Relaxed surfaces of Sr3Al3TaSi2O14 (P321)

Miller indices refer to the conventional cell with roughly a = 8.2 Å, c = 5.0 Å. A slab's termination, or an adsorbate's site, needn't be the most stable one. Unless it was free, the lattice is the bulk crystal's, which may come from another functional.

A (10-10) slab (6 Al, 28 O, 4 Si, 6 Sr and 2 Ta atoms), relaxed in r2SCAN+rVV10:
46
Lattice="4.9953 0 0 0 8.1983 0 0 0 30.0225" pbc="T T F"
O 2.932 7.24 7.866
Sr 0.023 6.304 8.455
Si 2.597 8.126 9.152
O 3.259 1.419 9.283
O 1.035 8.15 9.491
O 3.76 4.229 9.8
Al 2.79 2.789 10.183
O 3.378 7.329 10.437
O 1.1 2.783 10.635
O 1.151 5.557 10.642
Ta 0.008 4.236 11.324
Sr 0.021 0.635 11.501
Al 2.506 6.287 11.514
O 3.537 2.685 11.881
O 3.72 5.349 12.362
O 1.664 7.228 12.764
O 1.024 4.072 13.015
Al 2.435 3.059 13.233
O 1.694 1.487 13.654
O 3.93 0.007 13.887
Si 2.334 8.194 13.907
Sr 0 5.838 14.457
O 3.302 3.554 14.697
O 1.693 7.653 15.326
Sr 0 1.739 15.566
O 1.065 4.106 16.135
Si 2.661 4.095 16.115
O 3.301 5.587 16.368
Al 2.56 7.158 16.789
O 3.972 8.171 17.007
O 3.332 3.129 17.258
O 1.276 1.249 17.66
O 1.459 6.784 18.142
Al 2.49 2.188 18.509
Sr 4.974 4.734 18.522
Ta 4.987 0.137 18.699
O 3.845 1.458 19.381
O 3.895 6.882 19.388
O 1.617 3.23 19.585
Al 2.206 6.888 19.839
O 1.235 0.13 20.223
O 3.961 4.051 20.532
O 1.736 5.518 20.74
Si 2.398 4.027 20.87
Sr 4.972 2.205 21.568
O 2.064 3.141 22.156

A (20-21) slab (12 Al, 56 O, 8 Si, 12 Sr and 4 Ta atoms), relaxed in r2SCAN+rVV10 with the first 42 atoms held:
92
Lattice="8.1983 0 0 4.0991 12.2564 0 0 0 28.3173" pbc="T T F"
O 10.803 8.272 11.77
O 9.615 10.833 11.818
O 2.766 1.425 11.894
Al 5.153 3.052 11.874
O 6.865 10.749 11.936
Ta 8.198 12.215 11.915
Sr 11.703 12.215 11.915
O 5.516 1.341 12.013
Al 9.252 9.122 11.956
O 6.704 3.902 12.061
Sr 2.347 5.789 12.335
Si 4.099 8.688 12.312
O 4.015 3.986 12.83
O 9.119 3.327 12.87
O 4.672 7.348 13.07
O 4.099 9.99 13.237
Al 1.992 1.995 13.362
O 8.198 6.256 13.487
O 8.772 8.898 13.654
O 4.015 0.004 13.895
O 0.921 0.663 13.854
Si 8.198 7.558 14.413
Sr 6.446 10.457 14.389
O 6.704 0.087 14.664
O 5.516 2.649 14.712
Al 5.153 0.938 14.85
O 2.766 2.564 14.83
Ta 4.099 4.031 14.809
Sr 7.604 4.031 14.809
O 2.766 5.497 14.788
Al 5.153 7.124 14.768
O 5.516 5.413 14.906
O 6.704 7.974 14.954
Si 8.198 0.503 15.205
Sr 10.545 9.861 15.229
O 4.015 8.058 15.723
O 9.119 7.399 15.764
O 4.672 11.42 15.964
O 8.198 1.805 16.131
Al 10.19 6.067 16.256
O 8.198 10.328 16.381
O 4.672 0.714 16.547
O 0.46 0.619 7.806
O 4.056 10.08 8.077
O 8.608 3.544 8.155
O 5.268 5.498 8.423
Sr 6.819 2.294 8.537
O 8.856 6.585 8.516
Si 4.189 11.56 8.616
Sr 4.278 7.819 8.772
O 2.772 4.5 8.99
Al 9.255 4.862 8.959
O 6.689 9.127 9.023
O 9.618 9.495 9.099
Sr 2.036 1.82 9.249
Ta 8.299 8.216 9.177
O 10.947 12.036 9.394
Si 4.292 4.831 9.508
Al 9.589 11.117 9.731
O 8.159 12.036 9.904
O 5.183 11.566 9.969
O 4.838 3.37 10.12
Al 6.053 10.166 10.468
O 8.181 2.145 10.675
O 8.725 4.832 10.707
O 4.146 5.981 10.657
O 8.201 8.05 11.01
O 5.046 8.82 10.976
Si 8.199 3.497 11.527
Sr 6.385 6.273 11.684
O 9.197 4.637 16.636
O 4.083 4.065 16.785
Al 5.361 5.18 17.203
Sr 2.241 2.366 17.294
O 6.738 4.158 17.352
O 10.75 9.459 17.352
Si 8.259 11.608 17.364
O 2.851 6.574 17.671
O 5.487 6.789 17.715
O 5.506 9.429 17.746
Al 5.228 11.138 17.67
Ta 3.943 8.135 17.834
Sr 7.637 8.133 17.762
O 6.74 12.059 17.858
Si 8.247 4.573 18.033
Sr 6.832 1.638 18.17
O 9.299 11.391 18.634
O 12.057 11.733 18.601
O 8.659 3.181 18.745
O 8.171 6 18.674
Al 10.843 10.454 18.779
O 3.406 8.975 19.498

A (11-20) slab (9 Al, 42 O, 6 Si, 9 Sr and 3 Ta atoms), relaxed in r2SCAN+rVV10 with the first 26 atoms held:
69
Lattice="4.9953 0 0 0 14.1998 0 0 0 27.3424" pbc="T T F"
Al 2.498 7.1 11.444
Sr 0 4.065 11.799
Sr 0 10.135 11.799
O 1.697 2.166 12.057
O 3.298 12.034 12.057
O 1.183 6.233 12.219
O 3.812 7.966 12.219
Sr 0 0 12.957
O 3.812 5.512 13.468
O 1.183 8.688 13.468
Si 2.349 2.367 13.552
O 3.947 2.367 13.552
Ta 0 7.1 13.552
O 1.049 11.833 13.552
Si 2.646 11.833 13.552
O 1.697 3.761 14.125
O 3.298 10.439 14.125
O 1.697 1.173 14.473
O 3.298 13.027 14.473
Al 2.498 5.275 14.605
Al 2.498 8.925 14.605
O 1.183 6.379 14.968
O 3.812 7.821 14.968
Al 2.498 0 15.543
Sr 0 3.035 15.898
Sr 0 11.165 15.898
Sr 0.012 3.14 8.025
O 3.461 5.089 8.01
O 1.53 9.112 8.008
Sr 4.982 11.066 8.023
O 3.945 1.056 8.14
O 1.009 13.174 8.095
Sr 4.994 7.102 8.848
Ta 4.99 0.002 9.279
O 1.199 1.625 9.423
Si 2.751 4.819 9.428
Si 2.242 9.383 9.425
O 3.786 12.579 9.419
O 1.141 4.88 9.462
O 3.852 9.323 9.457
O 1.68 10.821 10.044
O 3.312 3.382 10.051
Al 2.55 1.781 10.48
O 3.387 5.95 10.462
O 1.609 8.25 10.46
Al 2.447 12.418 10.491
O 3.829 0.705 10.919
O 1.159 13.493 10.903
O 3.364 5.037 16.185
O 1.643 9.187 16.158
O 3.588 0.983 16.592
O 1.395 13.313 16.622
Sr 0.021 7.355 16.917
O 3.94 9.474 17.455
Si 2.37 9.486 17.612
O 1.069 1.651 17.695
Si 2.974 4.883 17.747
O 3.922 12.692 17.686
Al 2.765 1.747 18.041
Ta 0.011 0.035 18.148
O 3.321 3.375 18.103
O 1.457 5.429 18.115
O 1.712 10.883 18.069
Al 2.236 12.5 18.051
O 1.798 8.279 18.612
O 3.746 6.019 18.695
Al 2.198 6.72 19.111
O 3.726 0.858 19.209
O 1.297 13.442 19.214

A (20-21) slab (18 Al, 84 O, 12 Si, 18 Sr and 6 Ta atoms), relaxed in r2SCAN+rVV10 with the first 46 atoms held:
138
Lattice="8.1983 0 0 4.0991 12.2564 0 0 0 34.1046" pbc="T T F"
Si 8.198 7.558 14.413
Sr 6.446 10.457 14.389
O 6.704 0.087 14.664
O 5.516 2.649 14.712
Al 5.153 0.938 14.85
O 2.766 2.564 14.83
Ta 4.099 4.031 14.809
Sr 7.604 4.031 14.809
O 2.766 5.497 14.788
Al 5.153 7.124 14.768
O 5.516 5.413 14.906
O 6.704 7.974 14.954
Si 8.198 0.503 15.205
Sr 10.545 9.861 15.229
O 4.015 8.058 15.723
O 9.119 7.399 15.764
O 4.672 11.42 15.964
O 8.198 1.805 16.131
Al 10.19 6.067 16.256
O 8.198 10.328 16.381
O 4.672 0.714 16.547
O 9.119 4.734 16.748
O 4.015 4.075 16.788
Sr 2.347 2.272 17.283
Si 8.198 11.63 17.306
O 6.704 4.159 17.557
O 5.516 6.72 17.605
Al 5.153 5.009 17.743
O 2.766 6.636 17.724
Ta 4.099 8.102 17.703
Sr 7.604 8.102 17.703
O 10.964 9.569 17.682
Al 5.153 11.196 17.662
O 5.516 9.485 17.8
O 6.704 12.046 17.848
Sr 6.446 1.676 18.122
Si 8.198 4.575 18.099
O 12.214 12.13 18.617
O 9.119 11.471 18.657
O 8.772 3.235 18.858
O 8.198 5.877 19.024
Al 10.19 10.138 19.149
O 4.099 2.144 19.275
O 4.672 4.785 19.441
O 9.119 8.806 19.642
O 4.015 8.147 19.682
O 0.478 0.633 7.784
O 4.072 10.104 8.026
O 8.6 3.59 8.124
O 4.769 5.478 8.127
Sr 6.817 2.274 8.454
O 8.883 6.603 8.52
Si 4.151 11.578 8.585
Sr 4.253 7.846 8.668
O 9.497 9.599 8.857
Al 9.166 4.886 9.022
O 6.624 9.041 9.018
Sr 2.003 1.833 9.179
Ta 8.303 8.249 9.155
O 10.889 12.076 9.272
O 2.613 4.428 9.453
Si 4.203 4.864 9.479
Al 9.51 11.172 9.672
O 8.086 12.171 9.815
O 4.971 3.476 10.019
O 5.122 11.556 9.972
Al 5.996 10.123 10.412
O 4.295 6.032 10.615
O 8.138 2.201 10.67
O 8.469 4.919 10.705
O 4.953 8.824 10.95
O 8.279 8.088 10.986
O 9.616 10.776 11.439
Si 8.134 3.539 11.537
Sr 6.437 6.302 11.711
Ta 3.912 0.079 11.819
O 5.404 1.33 11.828
O 2.595 1.406 11.833
Al 5.159 3.084 11.751
O 6.969 10.625 11.811
Sr 7.631 0.019 11.895
O 10.759 8.24 11.895
Al 9.276 9.147 12.037
O 6.686 3.85 12.235
Sr 2.372 5.702 12.264
Si 4.074 8.686 12.318
O 9.17 3.442 12.811
O 3.982 3.883 12.788
O 4.707 7.395 13.092
O 4.079 10.04 13.175
Al 1.956 2.079 13.365
O 8.224 6.29 13.452
O 8.708 8.957 13.665
O 0.909 0.713 13.837
O 8.185 12.241 13.763
Si 4.078 3.447 20.207
Sr 2.365 6.353 20.304
O 6.72 8.261 20.436
O 5.453 10.798 20.454
O 6.847 1.374 20.557
Al 9.193 3.101 20.608
Ta 12.181 12.117 20.643
O 2.577 3.88 20.674
Al 5.155 9.069 20.728
O 10.898 10.699 20.652
Sr 7.596 12.157 20.659
Sr 6.431 5.765 20.846
O 1.348 1.38 21.002
Si 8.216 8.644 21.007
O 8.076 4.028 21.499
O 4.949 3.262 21.557
O 8.869 7.384 21.783
O 8.187 9.963 21.91
Al 6.038 1.959 22.073
O 4.049 6.337 22.187
O 5.072 0.526 22.465
O 4.779 8.917 22.458
O 12.222 12.196 22.596
Al 1.233 1.141 22.876
O 6.762 5.554 23.028
O 2.593 0.089 23.176
Si 4.162 7.56 23.224
Sr 10.384 10.543 23.182
O 6.89 2.561 23.436
O 1.322 2.731 23.522
Al 9.336 7.089 23.508
Sr 3.496 4.048 23.591
Ta 8.008 4.105 23.59
O 9.609 5.377 23.58
O 10.847 8.032 23.714
Si 4.092 0.497 23.856
Sr 6.803 9.839 23.993
O 7.962 7.698 24.426
O 4.055 1.934 24.476
Al 6.736 6.417 24.54
O 5.169 7.283 24.497
O 8.61 11.372 24.584
O 7.397 4.903 25.24

A (01-11) slab (9 Al, 42 O, 6 Si, 9 Sr and 3 Ta atoms), relaxed in r2SCAN+rVV10 with the first 25 atoms held:
69
Lattice="8.1983 0 0 -4.0991 8.6811 0 0 0 27.5727" pbc="T T F"
O 6.781 2.965 11.702
O 1.333 2.846 11.785
Sr 1.752 0.392 12.066
O 4.099 7.081 12.185
Al 2.107 4.312 12.362
O 4.099 1.542 12.539
Sr 1.752 8.231 12.658
O 1.333 5.777 12.939
O -1.417 5.658 13.022
Al -1.054 2.819 13.412
O 7.625 1.12 13.628
O 3.178 3.813 13.692
Si 4.099 2.461 13.845
O 5.594 3.001 14.263
O 0.084 3.77 14.351
Ta 0 5.749 14.405
Sr 4.694 5.749 14.405
O 0.084 7.728 14.459
O -2.605 8.496 14.546
Si 0 0.355 14.964
O 3.178 7.684 15.118
O 3.526 1.696 15.181
Al -1.054 8.679 15.397
O -1.417 5.84 15.787
O 1.333 5.721 15.871
O -3.777 8.635 7.911
Sr -2.617 6.146 7.959
O 4.008 4.553 8.099
O -0.142 6.932 8.405
Sr 1.832 5.177 8.493
Al 1.343 1.078 8.795
O 1.347 2.808 8.875
O -1.445 3.061 8.976
Al 3.173 8.57 9.199
O 2.944 0.598 9.301
O 5.547 0.199 9.482
Si -0.014 8.098 9.481
Sr 4.456 2.87 9.686
O 3.287 6.893 9.686
O 0.124 0.918 10.229
Ta -0.153 3.042 10.26
O -2.542 5.905 10.427
O 0.192 4.924 10.476
Si 4.098 6.144 10.892
O -0.318 7.57 11.048
O 3.328 4.732 11.132
Al -0.987 5.926 11.29
Sr 1.768 3.286 15.92
O 0.024 1.284 16.295
Al 2.102 7.164 16.483
Sr 5.816 2.227 16.714
O -1.5 8.591 17.093
O 1.335 8.597 17.083
O 3.908 4.006 17.238
Al -1.061 5.664 17.509
O -0.583 3.942 17.707
O 3.226 6.611 17.741
Si 4.094 5.338 18.231
O -2.601 5.897 18.3
O 0.116 6.611 18.366
O 1.669 2.783 18.54
Ta -0.23 8.492 18.483
Si 0.096 2.858 18.628
Sr -3.529 8.445 18.567
O 4.388 1.713 18.744
Al 3.386 3.09 18.817
O -0.726 1.732 19.267
O 3.621 4.616 19.609
O -1.486 8.529 19.78

A (10-12) slab (15 Al, 70 O, 10 Si, 15 Sr and 5 Ta atoms), relaxed in r2SCAN+rVV10:
115
Lattice="8.1983 0 0 0 15.0528 0 0 0 26.8389" pbc="T T F"
O 3.124 8.667 7.491
O 5.426 1.912 8.048
O 2.654 1.989 8.027
Si 4.072 2.718 7.997
O 5.638 7.072 7.974
Sr 2.53 10.937 7.994
O 8.144 0.231 8.073
O 4.113 4.251 8.163
O 5.18 14.294 8.316
Sr 7.818 8.183 8.512
O 2.506 13.624 8.499
Al 6.359 0.456 8.609
Al 1.019 1.626 8.611
O 0.304 5.982 8.56
Ta 4.396 8.191 8.736
O 0.324 10.688 8.871
Sr 6.552 4.987 9.142
O 5.671 9.493 9.229
O 4.372 11.984 9.198
Si 4.032 13.567 9.209
Al 1.016 14.201 9.218
O 0.039 2.803 9.398
Sr 2.217 5.348 9.603
O 3.271 9.704 10.01
O 1.373 0.664 10.099
O 6.665 0.63 10.324
O 3.987 7.089 10.287
Si 8.149 11.384 10.265
O 0.321 13.019 10.268
Al 4.932 10.736 10.364
O 3.946 14.169 10.707
O 0.832 8.02 10.77
O 6.64 11.349 10.861
O 6.696 6.803 10.994
Al 2.002 9.297 11.144
Sr 3.417 1.531 11.209
Ta 7.986 1.819 11.183
O 3.896 4.06 11.311
O 0.96 10.742 11.423
O 0.724 5.517 11.645
Al 5.136 7.368 11.624
Si 8.169 6.971 11.709
O 6.752 2.983 11.945
O 4.229 11.307 11.941
O 1.303 2.783 11.969
Sr 6.295 13.683 11.962
O 5.432 8.956 12.319
Sr 2.299 12.811 12.373
O 8.093 0.547 12.639
Si 4.028 4.728 12.749
O 2.688 8.867 12.687
Al 1.037 4.287 12.851
O 4.605 6.253 12.883
O 4.965 1.1 13.033
O 8.046 7.463 13.24
O 2.587 0.214 13.267
Al 5.948 2.487 13.419
Ta 4.123 10.013 13.419
Sr 7.568 10.013 13.419
O 2.587 4.759 13.572
O 8.046 12.563 13.599
O 4.965 3.873 13.806
Al 1.037 0.686 13.988
O 4.605 13.773 13.955
Si 4.028 0.245 14.089
O 8.093 4.426 14.2
O 2.688 11.159 14.152
Sr 2.299 7.215 14.466
O 5.432 11.069 14.52
O 6.752 1.99 14.894
O 1.303 2.19 14.87
Sr 6.295 6.343 14.877
O 4.229 8.719 14.897
Si 8.169 13.054 15.13
Al 5.136 12.657 15.215
O 0.724 14.509 15.194
O 0.96 9.283 15.416
O 3.896 0.913 15.528
Sr 3.417 3.442 15.63
Ta 7.986 3.154 15.656
Al 2.002 10.728 15.695
O 6.696 13.223 15.845
O 6.64 8.677 15.978
O 3.946 5.857 16.132
O 0.832 12.005 16.069
O 6.665 4.343 16.514
Al 4.932 9.29 16.474
O 0.321 7.007 16.571
Si 8.149 8.642 16.574
O 3.987 12.936 16.552
O 1.373 4.309 16.74
O 3.271 10.322 16.829
Sr 2.217 14.678 17.236
O 0.039 2.17 17.44
Al 1.016 5.825 17.621
Si 4.032 6.459 17.63
O 4.372 8.042 17.64
O 5.671 10.533 17.61
Sr 6.552 15.039 17.697
O 0.324 9.338 17.968
Ta 4.396 11.835 18.103
Al 1.019 3.347 18.227
Al 6.359 4.517 18.229
O 2.506 6.401 18.34
Sr 7.818 11.843 18.327
O 0.304 14.044 18.279
O 5.18 5.732 18.523
O 4.113 0.722 18.676
Si 4.072 2.255 18.842
O 2.654 2.984 18.812
O 5.426 3.061 18.791
O 8.144 4.742 18.766
Sr 2.53 9.089 18.844
O 5.638 12.954 18.864
O 3.124 11.359 19.348

A (01-11) slab (15 Al, 70 O, 10 Si, 15 Sr and 5 Ta atoms), relaxed in r2SCAN+rVV10 with the first 46 atoms held:
115
Lattice="8.1983 0 0 -4.0991 8.6811 0 0 0 35.7436" pbc="T T F"
Si 4.099 2.461 13.845
O 5.594 3.001 14.263
O 0.084 3.77 14.351
Ta 0 5.749 14.405
Sr 4.694 5.749 14.405
O 0.084 7.728 14.459
O -2.605 8.496 14.546
Si 0 0.355 14.964
O 3.178 7.684 15.118
O 3.526 1.696 15.181
Al -1.054 8.679 15.397
O -1.417 5.84 15.787
O 1.333 5.721 15.871
Sr 1.752 3.266 16.151
O 0 1.274 16.271
Al 2.107 7.186 16.447
O 4.099 4.417 16.624
Sr 5.852 2.424 16.744
O 1.333 8.651 17.024
O -1.417 8.532 17.108
Al -1.054 5.693 17.498
O -0.573 3.995 17.714
O 3.178 6.688 17.777
Si 4.099 5.336 17.93
O -2.605 5.875 18.349
O 0.084 6.644 18.436
O 4.183 1.921 18.544
Sr -3.505 8.623 18.49
Ta 0 8.623 18.49
O 1.494 2.69 18.632
Si 0 3.23 19.05
O 7.277 1.878 19.203
O 3.526 4.571 19.267
Al 3.045 2.872 19.483
O 2.682 0.033 19.873
O 1.333 8.595 19.956
Sr 1.752 6.141 20.237
O 0 4.149 20.356
Al 6.207 1.379 20.533
O 4.099 7.291 20.71
Sr -2.347 5.299 20.829
O 5.432 2.844 21.109
O 2.682 2.726 21.193
Al -1.054 8.568 21.583
O -0.573 6.869 21.799
O 7.277 0.881 21.863
O 0.126 0.073 7.905
Sr -2.218 5.413 8.077
O 3.976 4.418 8.271
O -0.127 6.931 8.405
Sr 1.863 5.193 8.635
Al 1.227 1.087 8.79
O 1.219 2.827 8.923
O 6.649 3.236 9.027
Al 3.076 8.593 9.221
O 2.844 0.606 9.267
Si -0.085 8.135 9.444
O 5.45 0.287 9.469
Sr 4.411 2.762 9.948
O 3.12 6.969 9.883
O 0.027 0.95 10.27
Ta -0.237 3.054 10.32
O 0.086 4.94 10.507
O -2.604 5.998 10.453
Si 4.055 6.21 10.996
O -0.352 7.627 11.018
O 3.324 4.754 11.2
Al -1.039 6.014 11.305
O 6.64 2.874 11.726
O 1.22 2.887 11.848
Sr 1.731 0.453 12.085
O 4.095 7.107 12.326
Al 2.104 4.279 12.411
O 4.041 1.534 12.546
Sr 1.725 8.236 12.523
O -1.396 5.758 13.008
O 1.365 5.782 12.998
Al -1.043 2.805 13.391
O 7.612 1.112 13.644
O 3.141 3.794 13.786
Si 4.123 8.22 21.998
O 1.499 0.084 22.467
O 4.183 0.836 22.505
Sr 0.607 2.903 22.476
Ta 4.103 2.811 22.558
O 4.174 4.783 22.634
O 1.482 5.575 22.717
Si -0.013 6.114 23.153
O 3.554 7.456 23.349
O -0.903 4.76 23.383
Al 3.05 5.768 23.507
O 5.492 2.746 23.977
O 2.682 2.831 23.963
Sr 5.849 0.334 24.157
O 0.029 7.068 24.451
Al 6.178 4.191 24.71
Sr -2.36 7.996 24.952
O 2.605 5.675 25.209
O 5.455 5.673 25.258
O -0.217 1.053 25.464
Al 3.019 2.71 25.688
O 3.536 1.011 25.924
O -0.916 3.65 25.985
Si -0.016 2.391 26.449
O 1.483 2.967 26.468
O 4.238 3.678 26.455
Ta 3.854 5.557 26.616
Sr 0.545 5.543 26.676
O 1.661 8.515 26.788
O 4.376 7.441 26.94
Si 0.089 8.667 26.946
Al 7.479 0.142 27.045
O -0.757 7.479 27.444
O -0.448 1.662 27.838
O 2.588 5.545 27.901

A (10-12) slab (24 Al, 112 O, 16 Si, 24 Sr and 8 Ta atoms), relaxed in r2SCAN+rVV10 with the first 66 atoms held:
184
Lattice="8.1983 0 0 0 15.0528 0 0 0 33.9072" pbc="T T F"
O 2.605 4.795 13.456
O 0 12.593 13.623
O 5.02 3.859 13.786
O 4.672 13.725 13.912
Al 1.054 0.765 14.025
Si 4.099 0.205 14.065
O 8.114 4.42 14.133
O 2.766 11.223 14.248
O 5.516 11.086 14.296
Sr 2.347 7.15 14.427
Sr 6.446 6.179 14.768
O 6.865 2.105 14.947
O 1.417 2.242 14.899
O 4.015 8.908 15.062
Si 0 13.123 15.13
Al 5.153 12.563 15.17
O 0.573 14.656 15.283
O 0.921 9.47 15.409
O 4.099 0.735 15.572
O 6.704 8.533 15.739
Ta 0 3.315 15.776
Sr 3.505 3.315 15.776
Al 1.992 10.842 15.776
O 6.704 13.151 15.812
O 4.099 5.896 15.979
O 0.921 12.214 16.142
O 0.573 7.028 16.268
Si 0 8.56 16.421
Al 5.153 9.12 16.381
O 4.015 12.776 16.489
O 6.865 4.525 16.604
O 1.417 4.388 16.652
Sr 6.446 0.452 16.783
Sr 2.347 14.534 17.124
O 2.766 10.461 17.303
O 5.516 10.598 17.255
O 8.114 2.21 17.418
Al 1.054 5.866 17.526
Si 4.099 6.426 17.486
O 4.672 7.958 17.639
O 5.02 2.772 17.765
O 0 9.09 17.928
O 2.605 1.835 18.095
Al 6.091 4.144 18.132
Ta 4.099 11.671 18.132
Sr 7.604 11.671 18.132
O 2.605 6.453 18.168
O 0 14.251 18.336
O 5.02 5.516 18.498
O 4.672 0.33 18.624
Al 1.054 2.423 18.737
Si 4.099 1.862 18.777
O 8.114 6.078 18.845
O 5.516 12.744 19.008
O 2.766 12.881 18.96
Sr 2.347 8.807 19.139
Sr 6.446 7.836 19.481
O 1.417 3.9 19.611
O 6.865 3.763 19.659
O 4.015 10.566 19.774
Si 0 14.781 19.842
Al 5.153 14.221 19.882
O 0.573 1.261 19.995
O 0.921 11.127 20.121
O 4.099 2.392 20.284
O 6.704 10.191 20.451
O 3.154 8.671 7.463
Si 4.112 2.735 8.009
O 5.66 7.07 7.956
Sr 2.533 10.936 7.967
O 8.173 0.232 8.076
O 5.47 1.936 8.089
O 2.699 1.995 8.053
O 4.147 4.272 8.123
O 5.19 14.321 8.315
O 0.333 5.966 8.506
Sr 7.839 8.164 8.475
O 2.519 13.623 8.504
Al 6.39 0.463 8.621
Al 1.062 1.618 8.621
Ta 4.418 8.187 8.716
O 0.314 10.694 8.841
Sr 6.595 4.97 9.134
O 5.689 9.487 9.233
O 4.395 11.993 9.159
Si 4.05 13.575 9.203
Al 1.028 14.195 9.22
O 0.07 2.788 9.403
Sr 2.248 5.354 9.568
O 3.279 9.705 9.967
O 1.412 0.647 10.105
Si 8.143 11.374 10.242
O 6.709 0.596 10.336
O 4.008 7.1 10.276
Al 4.92 10.745 10.323
O 0.317 13.01 10.26
O 0.904 7.984 10.697
O 3.976 14.156 10.713
O 6.732 6.856 10.929
O 6.635 11.337 10.862
Al 2.024 9.29 11.112
Sr 3.466 1.539 11.225
Ta 8.024 1.807 11.186
O 3.97 4.028 11.272
O 0.96 10.724 11.39
O 0.695 5.466 11.551
Si 0.017 6.956 11.637
Al 5.171 7.354 11.608
O 6.795 2.966 11.939
O 4.156 11.264 11.891
O 1.352 2.752 11.965
Sr 6.347 13.676 11.95
O 5.422 8.895 12.422
Sr 2.308 12.812 12.366
O 8.134 0.548 12.664
Si 4.075 4.696 12.721
O 2.671 8.889 12.68
Al 1.055 4.283 12.803
O 4.678 6.216 12.844
O 5.03 1.11 13.063
O 8.129 7.453 13.164
Sr 7.593 9.977 13.35
O 2.611 0.195 13.353
Ta 4.104 10.028 13.403
Al 6.053 2.503 13.468
Al 1.954 12.483 20.44
Ta 0.005 4.958 20.504
Sr 3.494 5.009 20.557
O 6.71 14.791 20.554
O 4.03 7.533 20.743
O 0.931 13.876 20.844
O 0.579 8.77 21.063
Al 5.154 10.703 21.105
O 6.77 6.097 21.227
Si 8.175 10.29 21.186
O 4.035 14.438 21.243
Sr 6.408 2.174 21.541
O 1.323 6.091 21.485
O 5.451 12.234 21.942
Sr 2.248 1.31 21.957
O 0.057 3.722 22.016
O 2.696 12.02 21.968
Al 1.072 7.632 22.3
Si 4.116 8.03 22.27
O 4.794 9.519 22.356
O 5.059 4.262 22.518
O 8.069 10.958 22.636
Ta 3.925 13.179 22.721
Sr 7.566 13.447 22.682
Al 6.123 5.696 22.796
O 2.536 3.649 23.045
O 2.633 8.13 22.978
O 8.075 0.83 23.194
O 5.003 7.002 23.21
O 4.416 1.976 23.647
Al 0.821 4.241 23.584
O 8.107 7.886 23.631
O 2.61 14.39 23.571
Si 4.044 3.612 23.665
O 5.511 14.339 23.802
O 7.378 5.281 23.941
Sr 6.347 9.632 24.34
O 4.169 12.198 24.504
Al 5.127 0.791 24.688
Si 8.149 1.411 24.704
O 0.296 2.993 24.748
O 1.589 5.499 24.674
Sr 2.495 10.016 24.774
O 4.413 4.292 25.066
Ta 0.319 6.799 25.191
Al 5.161 13.368 25.286
Al 2.29 14.523 25.286
O 6.618 1.363 25.404
Sr 3.74 6.822 25.433
O 4.432 9.02 25.401
O 1.09 0.665 25.592
O 0.048 10.714 25.784
O 1.371 13.05 25.818
O 4.074 14.754 25.832
Sr 6.632 4.05 25.94
Si 0.013 12.251 25.898
O 6.798 12.991 25.854
O 1.561 7.916 25.951
O 7.253 6.315 26.444
